Relaxed structures from a DFT study of Al on B's site in free-standing monolayer h-BN

They can include metastable forms and reference structures, such as a clean host or a free molecule. Learned potentials proposed many of the starting structures, and made any amorphous part.

A slab (AlB80N81, charge +2), relaxed in r2SCAN+rVV10:
162
Lattice="22.4948 0 0 -11.2474 19.4811 0 0 0 16" pbc="T T F"
Al 0.001 0.001 7.136
N 0.001 1.694 7.502
N -9.778 18.635 7.492
N 9.779 18.635 7.491
B -9.931 17.255 7.846
B 9.932 17.255 7.845
N 2.514 1.451 7.92
N 19.982 1.451 7.916
B -1.27 2.252 7.857
B 1.271 2.252 7.86
N 11.248 16.58 7.905
B -8.661 19.456 7.854
B 8.661 19.455 7.851
B 3.749 2.164 8.216
B 18.746 2.164 8.209
N -1.267 3.653 8.201
N 1.267 3.653 8.204
B 11.248 15.152 8.195
N -8.716 16.557 8.19
N 8.717 16.557 8.19
N -7.449 18.752 8.199
N 7.45 18.751 8.196
B 0 4.355 8.294
N 9.998 14.426 8.341
N 12.497 14.426 8.34
B -7.475 17.303 8.287
B 7.476 17.303 8.286
B 5.023 -0.001 8.378
B 17.472 -0.001 8.373
N 5.002 1.445 8.363
N 17.493 1.445 8.355
N 3.752 3.609 8.363
N 18.743 3.609 8.354
B -2.511 4.35 8.372
B 2.511 4.35 8.379
B -8.735 15.131 8.36
B 8.735 15.131 8.362
B 6.246 2.165 8.52
B 16.248 2.165 8.51
N 16.246 3.607 8.549
B 4.998 4.327 8.517
B 17.497 4.327 8.506
N -2.505 5.782 8.542
N 0 5.783 8.504
N 2.505 5.782 8.549
N 11.247 12.265 8.533
B 9.999 12.988 8.494
B 12.496 12.988 8.492
N -7.492 14.42 8.534
N 7.492 14.42 8.537
N -6.239 16.589 8.501
N 6.239 16.589 8.501
N 4.988 18.759 8.548
B 7.503 0 8.641
B 14.992 0 8.634
N 7.496 1.444 8.623
N 14.999 1.444 8.614
N 6.248 3.607 8.56
B 14.998 4.328 8.641
N 4.999 5.77 8.616
N 17.496 5.77 8.604
B -3.752 6.498 8.623
B -1.252 6.499 8.587
B 1.252 6.499 8.59
B 3.752 6.498 8.633
B 11.247 10.824 8.628
N 8.75 12.267 8.598
N 13.745 12.266 8.593
B -7.496 12.982 8.615
B 7.496 12.982 8.62
B -6.244 15.147 8.583
B 6.245 15.147 8.585
B -4.993 17.315 8.593
B 4.993 17.315 8.591
N -4.988 18.759 8.553
N 9.997 1.444 8.74
N 12.498 1.444 8.736
B 8.746 2.165 8.69
B 11.247 2.165 8.742
B 13.749 2.165 8.683
N 8.747 3.607 8.694
N 11.247 3.608 8.735
N 13.748 3.607 8.685
B 7.497 4.328 8.652
B 9.997 4.329 8.725
B 12.498 4.329 8.72
N 7.498 5.771 8.689
N 9.997 5.772 8.73
N 12.497 5.772 8.725
N 14.997 5.771 8.677
B 6.248 6.492 8.682
B 8.748 6.493 8.72
B 11.247 6.493 8.73
B 13.747 6.493 8.711
B 16.247 6.492 8.67
N -3.751 7.938 8.712
N -1.25 7.938 8.706
N 1.25 7.938 8.71
N 3.751 7.938 8.721
N 6.249 7.935 8.727
N 8.748 7.936 8.725
N 11.247 7.937 8.719
N 13.746 7.936 8.717
N 16.246 7.935 8.716
B -5 8.658 8.735
B -2.5 8.658 8.745
B 0 8.658 8.748
B 5 8.658 8.746
B 7.499 8.658 8.729
B 9.998 8.659 8.71
B 12.497 8.659 8.706
B 14.996 8.658 8.719
N 7.5 10.102 8.72
N 9.998 10.102 8.671
N 12.496 10.102 8.667
N 14.995 10.101 8.712
B -6.249 10.821 8.733
B 6.249 10.822 8.741
B 8.749 10.824 8.667
B 13.746 10.824 8.661
N -6.248 12.263 8.708
N 6.249 12.264 8.715
B -4.999 12.986 8.744
B 5 12.986 8.749
N -4.998 14.429 8.706
N 4.999 14.429 8.71
N -3.748 16.595 8.716
N 3.748 16.595 8.716
N -2.498 18.76 8.733
N 2.498 18.76 8.729
B 9.998 0.001 8.759
B 12.497 0.001 8.757
B 2.5 8.658 8.751
N -5 10.101 8.766
N -2.5 10.101 8.803
N 0 10.1 8.817
N 2.5 10.101 8.809
N 5 10.101 8.775
B -3.75 10.822 8.795
B -1.25 10.822 8.83
B 1.25 10.822 8.833
B 3.75 10.822 8.803
N -3.75 12.265 8.803
N 3.75 12.266 8.809
B -2.5 12.987 8.832
B 2.5 12.987 8.836
N -2.5 14.431 8.822
N 2.501 14.431 8.824
B -3.749 15.152 8.752
B -1.25 15.152 8.84
B 1.25 15.153 8.841
B 3.749 15.152 8.754
N -1.25 16.596 8.82
N 1.25 16.596 8.819
B -2.499 17.317 8.761
B 0 17.317 8.815
B 2.499 17.317 8.76
N 0 18.761 8.79
N -1.25 12.265 8.856
N 1.25 12.266 8.858
B 0 12.987 8.864
N 0 14.431 8.863

A slab (AlB80N81, charge +1, net moment 1 μB), relaxed in r2SCAN+rVV10:
162
Lattice="22.4948 0 0 -11.2474 19.4811 0 0 0 16" pbc="T T F"
Al 0 0 7.189
N 0 1.698 7.514
N -9.778 18.632 7.521
N 9.778 18.632 7.52
N 19.984 1.45 7.94
N 2.512 1.45 7.939
B -1.27 2.253 7.878
B 1.271 2.253 7.877
N 11.247 16.581 7.942
B -9.932 17.255 7.882
B 9.932 17.255 7.881
B -8.662 19.455 7.88
B 8.662 19.455 7.88
B 3.748 2.164 8.228
B 18.747 2.164 8.229
N -1.267 3.652 8.224
N 1.267 3.652 8.223
B 11.247 15.153 8.23
N -8.718 16.558 8.226
N 8.718 16.558 8.225
N -7.451 18.752 8.225
N 7.451 18.752 8.225
B 0 4.354 8.312
B -7.477 17.304 8.314
B 7.477 17.304 8.313
B 5.023 -0.001 8.389
B 17.473 -0.001 8.39
N 5.001 1.445 8.369
N 17.494 1.444 8.371
N 3.752 3.609 8.368
N 18.743 3.608 8.37
B -2.511 4.349 8.389
B 2.511 4.35 8.388
N 9.998 14.428 8.37
N 12.497 14.428 8.37
B -8.736 15.132 8.39
B 8.736 15.131 8.389
B 6.246 2.165 8.506
B 16.249 2.165 8.507
N 6.249 3.608 8.54
N 16.246 3.608 8.54
B 4.998 4.327 8.506
B 17.497 4.327 8.506
N 0 5.783 8.514
N 2.505 5.782 8.549
N 11.247 12.265 8.539
B 9.999 12.989 8.506
B 12.496 12.989 8.506
N -6.239 16.59 8.515
N 6.239 16.589 8.515
B 7.504 0.001 8.619
B 14.991 0.001 8.619
N 7.497 1.444 8.597
N 14.998 1.444 8.597
B 8.746 2.165 8.648
B 13.749 2.165 8.648
N 8.747 3.608 8.647
N 13.748 3.608 8.646
B 7.497 4.328 8.615
B 14.998 4.328 8.615
N -2.505 5.782 8.55
N 4.999 5.77 8.596
N 7.498 5.771 8.646
N 14.997 5.771 8.646
N 17.496 5.77 8.597
B -3.753 6.498 8.618
B -1.252 6.499 8.589
B 1.252 6.499 8.589
B 3.753 6.498 8.617
B 6.248 6.492 8.647
B 16.247 6.492 8.647
N 9.998 10.101 8.645
N 12.497 10.101 8.645
B 8.749 10.824 8.646
B 11.247 10.824 8.613
B 13.746 10.824 8.646
N 8.75 12.266 8.595
N 13.745 12.266 8.595
B -7.496 12.982 8.617
B 7.496 12.982 8.617
N -7.492 14.421 8.55
N 7.492 14.42 8.55
B -6.245 15.147 8.59
B 6.245 15.147 8.589
B -4.993 17.315 8.59
B 4.993 17.315 8.59
N -4.987 18.759 8.551
N 4.987 18.759 8.552
B 9.999 0.001 8.711
B 12.496 0.001 8.711
N 9.997 1.444 8.69
N 12.498 1.444 8.689
B 11.247 2.165 8.689
N 11.248 3.608 8.68
B 9.997 4.329 8.671
B 12.498 4.329 8.671
N 9.998 5.772 8.677
N 12.497 5.772 8.677
B 8.748 6.493 8.671
B 11.247 6.493 8.681
B 13.747 6.493 8.671
N -3.751 7.938 8.694
N -1.25 7.938 8.693
N 1.25 7.938 8.692
N 3.751 7.938 8.693
N 6.249 7.935 8.688
N 8.748 7.936 8.68
N 11.247 7.937 8.677
N 13.746 7.936 8.681
N 16.246 7.935 8.688
B -5 8.658 8.709
B -2.5 8.659 8.722
B 0 8.659 8.724
B 2.501 8.659 8.722
B 5 8.658 8.709
B 7.499 8.658 8.688
B 9.998 8.658 8.671
B 12.497 8.658 8.671
B 14.996 8.658 8.688
N -5 10.101 8.735
N 5 10.101 8.735
N 7.5 10.101 8.687
N 14.995 10.101 8.687
B -6.249 10.821 8.709
B 6.249 10.821 8.708
N -6.248 12.263 8.693
N 6.248 12.263 8.693
B -4.999 12.986 8.722
B 4.999 12.986 8.722
N -4.998 14.429 8.693
N 4.998 14.429 8.693
B -3.748 15.151 8.726
B 3.748 15.151 8.726
N -3.747 16.595 8.694
N 3.747 16.594 8.694
B -2.498 17.317 8.724
B 2.498 17.317 8.724
N -2.497 18.76 8.696
N 0 18.76 8.738
N 2.497 18.76 8.696
N -2.5 10.101 8.768
N 0 10.101 8.778
N 2.5 10.101 8.768
B -3.75 10.822 8.761
B -1.25 10.822 8.788
B 1.25 10.822 8.788
B 3.75 10.822 8.76
N -3.749 12.265 8.768
N -1.25 12.266 8.807
N 1.25 12.266 8.807
N 3.75 12.265 8.768
B -2.5 12.987 8.789
B 0 12.987 8.811
B 2.5 12.987 8.788
N -2.499 14.43 8.78
N 0 14.431 8.808
N 2.5 14.43 8.779
B -1.25 15.152 8.79
B 1.25 15.152 8.789
N -1.249 16.595 8.77
N 1.25 16.595 8.77
B 0 17.317 8.763

A slab (AlB80N81), relaxed in r2SCAN+rVV10:
162
Lattice="22.4948 0 0 -11.2474 19.4811 0 0 0 16" pbc="T T F"
Al 0 0 7.237
N 0 1.7 7.538
N -9.775 18.631 7.537
N 9.776 18.631 7.538
B -1.271 2.253 7.902
B 1.271 2.253 7.902
B -9.931 17.254 7.901
B 9.932 17.254 7.901
B -8.661 19.455 7.902
B 8.661 19.455 7.902
N 2.511 1.449 7.962
N 19.984 1.449 7.962
N 11.248 16.582 7.962
B 3.748 2.164 8.248
B 18.747 2.164 8.248
N -1.267 3.651 8.248
N 1.267 3.652 8.248
B 11.248 15.153 8.248
N -8.718 16.558 8.248
N 8.718 16.558 8.247
N -7.452 18.752 8.248
N 7.452 18.752 8.248
B 0 4.353 8.333
B -7.477 17.304 8.333
B 7.477 17.304 8.333
B 5.022 0 8.407
B 17.473 0 8.406
N 5.001 1.444 8.386
N 17.494 1.444 8.386
N 3.751 3.608 8.386
N 18.744 3.608 8.386
B -2.511 4.349 8.407
B 2.511 4.349 8.407
N 9.998 14.428 8.386
N 12.497 14.428 8.386
B -8.736 15.132 8.407
B 8.736 15.132 8.406
B 6.247 2.165 8.515
B 16.248 2.165 8.515
N 6.249 3.608 8.546
N 16.246 3.608 8.546
B 4.998 4.327 8.515
B 17.497 4.327 8.515
N 0 5.783 8.526
N 11.248 12.265 8.545
B 9.999 12.989 8.515
B 12.496 12.989 8.515
N -6.239 16.59 8.526
N 6.239 16.589 8.525
B 7.504 0.001 8.619
B 14.991 0.001 8.618
N 7.497 1.444 8.599
N 14.998 1.444 8.599
B 8.747 2.165 8.642
B 13.748 2.165 8.641
N 8.748 3.608 8.638
N 13.747 3.608 8.638
B 7.498 4.329 8.611
B 14.997 4.329 8.611
N -2.505 5.782 8.56
N 2.505 5.782 8.56
N 4.999 5.77 8.599
N 7.499 5.771 8.638
N 14.997 5.771 8.638
N 17.496 5.77 8.599
B -3.753 6.498 8.618
B -1.252 6.499 8.593
B 1.252 6.499 8.592
B 3.753 6.498 8.618
B 6.249 6.492 8.641
B 16.246 6.492 8.641
N 9.998 10.101 8.638
N 12.497 10.101 8.638
B 8.749 10.823 8.641
B 11.248 10.823 8.611
B 13.746 10.823 8.641
N 8.75 12.266 8.598
N 13.745 12.266 8.599
B -7.496 12.981 8.618
B 7.496 12.981 8.618
N -7.492 14.42 8.56
N 7.492 14.42 8.559
B -6.244 15.147 8.593
B 6.245 15.147 8.592
B -4.993 17.315 8.593
B 4.993 17.315 8.592
N -4.987 18.759 8.56
N 4.987 18.759 8.559
B 9.999 0.001 8.695
B 12.496 0.001 8.694
N 9.997 1.444 8.677
N 12.498 1.444 8.677
B 11.248 2.165 8.675
N 11.248 3.608 8.665
B 9.998 4.329 8.656
B 12.498 4.329 8.656
N 9.998 5.772 8.658
N 12.497 5.772 8.658
B 8.748 6.493 8.656
B 11.248 6.494 8.66
B 13.747 6.493 8.656
N -3.751 7.939 8.683
N -1.25 7.939 8.681
N 1.251 7.939 8.681
N 3.751 7.939 8.683
N 6.249 7.936 8.676
N 8.749 7.936 8.664
N 11.248 7.937 8.657
N 13.746 7.936 8.664
N 16.246 7.936 8.676
B -5 8.659 8.694
B -2.501 8.659 8.704
B 0 8.66 8.705
B 2.501 8.659 8.704
B 5.001 8.659 8.694
B 7.499 8.658 8.674
B 9.998 8.658 8.656
B 12.497 8.658 8.656
B 14.996 8.658 8.675
N -5 10.101 8.715
N -2.5 10.102 8.738
N 0 10.102 8.744
N 2.5 10.102 8.738
N 5 10.101 8.715
N 7.5 10.101 8.676
N 14.995 10.101 8.676
B -6.249 10.821 8.694
B -3.75 10.822 8.733
B 1.25 10.823 8.75
B 3.75 10.822 8.732
B 6.249 10.821 8.694
N -6.248 12.263 8.683
N -3.749 12.265 8.738
N 3.749 12.265 8.737
N 6.248 12.263 8.682
B -4.998 12.986 8.704
B 2.499 12.987 8.749
B 4.999 12.986 8.703
N -4.997 14.428 8.681
N -2.499 14.43 8.744
N 2.499 14.43 8.743
N 4.997 14.428 8.68
B -3.748 15.151 8.705
B -1.249 15.152 8.75
B 1.25 15.152 8.749
B 3.748 15.151 8.704
N -3.746 16.594 8.681
N -1.249 16.595 8.738
N 1.249 16.595 8.737
N 3.747 16.594 8.68
B -2.498 17.317 8.704
B 0 17.317 8.733
B 2.498 17.317 8.703
N -2.496 18.76 8.684
N 0 18.76 8.715
N 2.496 18.76 8.683
B -1.25 10.823 8.75
N -1.25 12.266 8.762
N 1.25 12.266 8.761
B -2.499 12.987 8.75
B 0 12.987 8.763
N 0 14.43 8.761

A slab (AlB80N81, charge -1, net moment 1 μB), relaxed in r2SCAN+rVV10:
162
Lattice="22.4948 0 0 -11.2474 19.4811 0 0 0 16" pbc="T T F"
Al 0.001 0.002 7.03
N 0 1.627 7.861
N -9.837 18.668 7.854
N 9.839 18.668 7.856
N 2.506 1.447 8.247
N 19.989 1.447 8.246
B -1.24 2.209 8.204
B 1.241 2.209 8.205
N 11.248 16.588 8.242
B -9.954 17.302 8.199
B 9.955 17.303 8.198
B -8.714 19.451 8.202
B 8.714 19.451 8.201
B 3.733 2.155 8.502
B 18.763 2.155 8.5
N -1.258 3.631 8.547
N 1.259 3.631 8.547
B 11.248 15.171 8.495
N -8.732 16.575 8.542
N 8.732 16.575 8.538
N -7.473 18.755 8.545
N 7.474 18.755 8.54
N 4.997 1.443 8.631
N 17.498 1.443 8.628
N 3.748 3.606 8.631
N 18.747 3.606 8.631
B 0 4.333 8.623
N 9.999 14.432 8.622
N 12.497 14.432 8.625
B -7.495 17.315 8.62
B 7.495 17.315 8.614
B 6.238 2.161 8.737
B 16.257 2.161 8.735
B -2.498 4.332 8.665
B 2.498 4.332 8.665
B 4.99 4.322 8.737
B 17.505 4.322 8.737
B 10 12.998 8.729
B 12.495 12.998 8.731
B -8.744 15.152 8.66
B 8.745 15.151 8.655
B -6.247 19.478 8.664
B 6.247 19.478 8.66
B 7.496 -0.001 8.841
B 14.999 -0.001 8.836
N 7.496 1.443 8.815
N 15 1.443 8.813
B 8.743 2.162 8.847
B 13.752 2.162 8.846
N 6.247 3.606 8.759
N 8.747 3.607 8.84
N 13.748 3.607 8.839
N 16.248 3.606 8.758
B 7.493 4.326 8.814
B 15.002 4.326 8.815
N -2.501 5.776 8.802
N 0 5.777 8.788
N 2.502 5.776 8.801
N 4.997 5.77 8.814
N 7.497 5.771 8.838
N 14.998 5.771 8.84
N 17.498 5.77 8.816
B -3.747 6.492 8.842
B -1.249 6.491 8.837
B 1.249 6.491 8.836
B 3.747 6.492 8.84
B 6.245 6.49 8.845
B 16.251 6.49 8.848
N 9.998 10.103 8.834
N 12.497 10.103 8.836
B 8.749 10.828 8.84
B 11.248 10.829 8.809
B 13.746 10.828 8.844
N 8.749 12.268 8.806
N 11.248 12.268 8.752
N 13.746 12.268 8.811
B -7.499 12.99 8.837
B 7.499 12.99 8.831
N -7.495 14.426 8.797
N 7.495 14.426 8.79
B -6.25 15.154 8.833
B 6.25 15.154 8.825
N -6.244 16.592 8.785
N 6.244 16.592 8.777
B -5.001 17.317 8.834
B 5.001 17.317 8.827
N -4.994 18.759 8.8
N 4.994 18.759 8.794
B 9.997 -0.001 8.903
B 12.498 -0.001 8.901
N 9.997 1.443 8.881
N 12.498 1.443 8.88
B 11.248 2.163 8.877
N 11.248 3.607 8.864
B 9.996 4.327 8.854
B 12.499 4.327 8.854
N 9.997 5.772 8.854
N 12.498 5.772 8.855
B 8.746 6.493 8.852
B 11.248 6.494 8.855
B 13.749 6.493 8.854
N -3.749 7.937 8.9
N -1.25 7.938 8.911
N 1.25 7.938 8.91
N 3.75 7.937 8.897
N 6.248 7.936 8.878
N 8.748 7.937 8.86
N 11.248 7.937 8.853
N 13.747 7.937 8.863
N 16.247 7.936 8.882
B -4.998 8.657 8.904
B -2.499 8.656 8.924
B 0 8.656 8.929
B 2.499 8.656 8.921
B 4.998 8.657 8.899
B 7.497 8.659 8.872
B 9.997 8.66 8.851
B 12.498 8.66 8.852
B 14.998 8.659 8.876
N -4.999 10.101 8.925
N 2.5 10.101 8.948
N 4.999 10.101 8.919
N 7.499 10.102 8.874
N 14.996 10.102 8.88
B -6.249 10.824 8.902
B -3.749 10.823 8.944
B 3.749 10.823 8.939
B 6.249 10.824 8.896
N -6.248 12.265 8.897
N 3.749 12.266 8.944
N 6.248 12.265 8.889
B -5 12.989 8.921
B 5 12.988 8.913
N -4.998 14.43 8.908
N 4.998 14.429 8.899
B -3.751 15.153 8.927
B 3.751 15.153 8.92
N -3.748 16.594 8.909
N -1.249 16.595 8.95
N 1.249 16.595 8.947
N 3.748 16.594 8.901
B -2.501 17.317 8.922
B 0 17.316 8.942
B 2.501 17.316 8.917
N -2.498 18.759 8.899
N 0 18.759 8.923
N 2.499 18.759 8.895
N -2.499 10.101 8.952
N 0 10.102 8.959
B -1.25 10.822 8.962
B 1.25 10.822 8.96
N -3.749 12.266 8.951
N -1.249 12.266 8.97
N 1.25 12.266 8.967
B -2.5 12.988 8.961
B 0 12.987 8.97
B 2.5 12.988 8.956
N -2.499 14.43 8.958
N 0 14.43 8.968
N 2.499 14.43 8.952
B -1.25 15.152 8.96
B 1.25 15.152 8.957

A slab (AlB80N81, charge -2), relaxed in r2SCAN+rVV10:
162
Lattice="22.4948 0 0 -11.2474 19.4811 0 0 0 16" pbc="T T F"
Al 0.001 -0.001 6.99
N 0.001 1.631 7.785
N -9.834 18.665 7.787
N 9.835 18.665 7.785
B -1.244 2.213 8.127
B 1.245 2.213 8.129
B -9.953 17.297 8.131
B 9.953 17.297 8.129
B -8.709 19.452 8.13
B 8.709 19.452 8.127
N 2.508 1.448 8.174
N 19.987 1.448 8.171
N 11.248 16.585 8.175
B 3.735 2.156 8.438
B 18.76 2.156 8.434
B 11.248 15.168 8.439
N -1.259 3.634 8.468
N 1.26 3.634 8.47
B 0 4.335 8.55
N -8.73 16.573 8.473
N 8.73 16.573 8.471
N -7.47 18.755 8.472
N 7.471 18.755 8.468
N 4.998 1.443 8.575
N 17.497 1.443 8.571
N 3.749 3.607 8.575
N 18.746 3.607 8.571
B -2.499 4.334 8.602
B 2.499 4.334 8.604
N 9.999 14.431 8.576
N 12.497 14.431 8.577
B -8.743 15.15 8.607
B 8.744 15.15 8.605
B -7.493 17.313 8.554
B 7.493 17.313 8.55
B -6.244 19.478 8.606
B 6.245 19.478 8.601
B 6.239 2.161 8.698
B 16.256 2.161 8.694
N 6.247 3.607 8.726
N 16.248 3.607 8.722
B 4.991 4.322 8.698
B 17.504 4.322 8.694
N 0 5.777 8.734
N 11.248 12.268 8.728
B 10 12.998 8.7
B 12.495 12.998 8.7
N -6.244 16.592 8.738
N 6.244 16.592 8.734
B 7.496 -0.001 8.814
B 14.999 -0.001 8.81
N 7.495 1.443 8.788
N 15 1.443 8.784
B 8.743 2.163 8.833
B 13.752 2.163 8.83
N 8.747 3.607 8.829
N 13.749 3.607 8.827
B 7.493 4.326 8.797
B 15.002 4.326 8.794
N -2.501 5.777 8.755
N 2.502 5.777 8.757
N 4.997 5.769 8.788
N 7.497 5.771 8.83
N 14.998 5.771 8.828
N 17.498 5.769 8.785
B -3.747 6.492 8.811
B -1.249 6.491 8.797
B 1.249 6.491 8.798
B 3.748 6.492 8.814
B 6.245 6.49 8.834
B 16.25 6.49 8.832
N 9.998 10.103 8.832
N 12.497 10.103 8.832
B 8.749 10.828 8.836
B 11.248 10.829 8.799
B 13.746 10.828 8.835
N 8.75 12.269 8.79
N 13.746 12.269 8.79
B -7.499 12.99 8.816
B 7.499 12.99 8.815
N -7.495 14.426 8.76
N 7.496 14.426 8.758
B -6.25 15.154 8.801
B 6.25 15.154 8.798
B -5.001 17.317 8.8
B 5.001 17.317 8.797
N -4.994 18.759 8.758
N 4.994 18.759 8.754
B 9.997 0 8.9
B 12.499 0 8.899
N 9.997 1.443 8.876
N 12.499 1.443 8.874
B 11.248 2.164 8.873
N 11.248 3.607 8.862
B 9.996 4.328 8.852
B 12.499 4.328 8.851
N 9.997 5.772 8.856
N 12.498 5.772 8.855
B 8.746 6.493 8.853
B 11.248 6.494 8.859
B 13.749 6.493 8.852
N -3.749 7.937 8.888
N -1.25 7.937 8.895
N 1.25 7.937 8.896
N 3.75 7.937 8.89
N 6.248 7.935 8.878
N 8.748 7.937 8.865
N 11.248 7.937 8.857
N 13.747 7.937 8.863
N 16.247 7.935 8.876
B -4.998 8.657 8.901
B -2.499 8.656 8.92
B 0 8.655 8.926
B 2.499 8.656 8.921
B 4.999 8.657 8.902
B 7.498 8.658 8.876
B 9.998 8.66 8.854
B 12.497 8.66 8.854
B 14.997 8.658 8.875
N -4.999 10.101 8.931
N 4.999 10.101 8.932
N 7.499 10.102 8.879
N 14.996 10.102 8.878
B -6.249 10.824 8.902
B 6.25 10.824 8.903
N -6.248 12.265 8.892
N 6.249 12.265 8.891
B -5.001 12.989 8.922
B 5.001 12.989 8.921
N -4.999 14.43 8.898
N 4.999 14.43 8.896
B -3.751 15.153 8.928
B 3.752 15.153 8.926
N -3.749 16.595 8.898
N 3.749 16.595 8.895
B -2.502 17.317 8.921
B 2.502 17.317 8.919
N -2.499 18.76 8.889
N 0 18.76 8.928
N 2.499 18.76 8.887
N -2.499 10.101 8.967
N 0 10.101 8.98
N 2.5 10.101 8.968
B -3.75 10.822 8.958
B -1.25 10.821 8.988
B 1.25 10.821 8.988
B 3.75 10.822 8.959
N -3.749 12.266 8.969
N -1.25 12.266 9.008
N 1.25 12.266 9.007
N 3.75 12.266 8.968
B -2.501 12.988 8.989
B 0 12.987 9.01
B 2.501 12.988 8.988
N -2.5 14.431 8.981
N 0 14.431 9.007
N 2.5 14.431 8.98
B -1.251 15.153 8.988
B 1.251 15.153 8.987
N -1.25 16.595 8.967
N 1.25 16.595 8.966
B 0 17.317 8.957

A slab (AlB80N81, charge -2), relaxed in HSE06:
162
Lattice="22.4557 0 0 -11.2278 19.4472 0 0 0 16" pbc="T T F"
Al 0 0 7.004
N 0 1.637 7.76
N -9.81 18.628 7.76
N 9.81 18.628 7.76
B -1.245 2.214 8.107
B 1.245 2.214 8.107
B -9.933 17.262 8.107
B 9.933 17.262 8.107
B -8.688 19.418 8.106
B 8.688 19.419 8.107
N 2.504 1.445 8.153
N 19.952 1.445 8.153
N 11.228 16.556 8.154
B 3.729 2.153 8.417
B 18.727 2.153 8.418
N -1.258 3.63 8.448
N 1.258 3.63 8.447
B 11.228 15.141 8.419
N -8.713 16.543 8.448
N 8.714 16.543 8.448
N -7.455 18.722 8.447
N 7.455 18.722 8.447
B 0 4.33 8.529
B -7.478 17.282 8.529
B 7.478 17.282 8.529
N 4.989 1.441 8.554
N 17.466 1.441 8.554
N 3.742 3.6 8.554
N 18.713 3.6 8.555
B -2.496 4.328 8.584
B 2.496 4.328 8.584
N 9.981 14.406 8.556
N 12.475 14.406 8.556
B -8.727 15.121 8.584
B 8.727 15.121 8.584
B -6.231 19.444 8.583
B 6.231 19.444 8.583
B 6.229 2.157 8.676
B 16.227 2.157 8.676
N 6.236 3.6 8.704
N 16.22 3.6 8.705
B 4.983 4.315 8.677
B 17.473 4.315 8.678
N -2.497 5.767 8.739
N 0 5.768 8.716
N 2.497 5.767 8.738
N 11.228 12.246 8.707
B 9.982 12.974 8.678
B 12.474 12.974 8.679
N -7.482 14.401 8.738
N 7.482 14.401 8.738
N -6.233 16.563 8.715
N 6.233 16.563 8.715
N -4.984 18.726 8.736
N 4.984 18.726 8.736
B 7.484 -0.001 8.792
B 14.972 -0.001 8.792
N 7.482 1.44 8.765
N 14.973 1.44 8.765
B 8.728 2.159 8.809
B 11.228 2.16 8.85
B 13.728 2.159 8.81
N 8.731 3.601 8.805
N 11.228 3.601 8.837
N 13.724 3.601 8.805
B 7.48 4.319 8.773
B 9.979 4.32 8.826
B 12.477 4.32 8.827
B 14.975 4.319 8.774
N 4.989 5.759 8.767
N 7.484 5.761 8.806
N 9.98 5.762 8.83
N 12.476 5.762 8.831
N 14.972 5.761 8.807
N 17.467 5.759 8.768
B -3.741 6.481 8.796
B -1.247 6.481 8.781
B 1.247 6.481 8.781
B 3.741 6.481 8.794
B 6.234 6.479 8.811
B 8.731 6.481 8.827
B 11.228 6.482 8.833
B 13.725 6.481 8.828
B 16.222 6.479 8.813
N 8.733 7.923 8.839
N 11.228 7.923 8.832
N 13.723 7.923 8.84
B 9.98 8.645 8.829
B 12.476 8.645 8.829
N 9.981 10.085 8.808
N 12.475 10.085 8.808
B 8.734 10.809 8.812
B 11.228 10.81 8.776
B 13.722 10.809 8.813
N 8.734 12.247 8.768
N 13.722 12.247 8.769
B -7.485 12.966 8.796
B 7.485 12.966 8.795
B -6.239 15.127 8.78
B 6.239 15.127 8.779
B -4.992 17.286 8.779
B 4.992 17.286 8.778
B 9.979 0 8.879
B 12.476 0 8.879
N 9.979 1.441 8.853
N 12.477 1.44 8.853
N -3.743 7.923 8.873
N -1.248 7.923 8.881
N 1.248 7.923 8.88
N 3.743 7.923 8.872
N 6.237 7.922 8.856
N 16.219 7.922 8.857
B -4.989 8.642 8.884
B -2.495 8.641 8.905
B 0 8.641 8.912
B 2.495 8.641 8.904
B 4.99 8.642 8.882
B 7.484 8.644 8.852
B 14.971 8.644 8.854
N -4.99 10.083 8.914
N 4.991 10.083 8.912
N 7.486 10.085 8.856
N 14.97 10.085 8.858
B -6.238 10.805 8.884
B -3.743 10.804 8.943
B 3.743 10.804 8.942
B 6.238 10.805 8.882
N -6.238 12.244 8.873
N 6.238 12.244 8.872
B -4.992 12.966 8.905
B 4.992 12.966 8.903
N -4.99 14.405 8.88
N 4.99 14.405 8.879
B -3.745 15.127 8.91
B 3.745 15.127 8.909
N -3.742 16.566 8.878
N -1.248 16.566 8.95
N 1.248 16.566 8.949
N 3.742 16.566 8.878
B -2.497 17.287 8.901
B 0 17.287 8.939
B 2.497 17.287 8.901
N -2.494 18.727 8.869
N 0 18.727 8.909
N 2.495 18.727 8.869
N -2.495 10.083 8.953
N 0 10.083 8.966
N 2.495 10.083 8.952
B -1.248 10.803 8.974
B 1.248 10.803 8.974
N -3.743 12.244 8.953
N -1.248 12.244 8.994
N 1.248 12.244 8.993
N 3.743 12.244 8.952
B -2.496 12.965 8.974
B 0 12.965 8.996
B 2.496 12.965 8.973
N -2.495 14.405 8.965
N 0 14.405 8.992
N 2.496 14.405 8.964
B -1.248 15.126 8.972
B 1.248 15.126 8.972
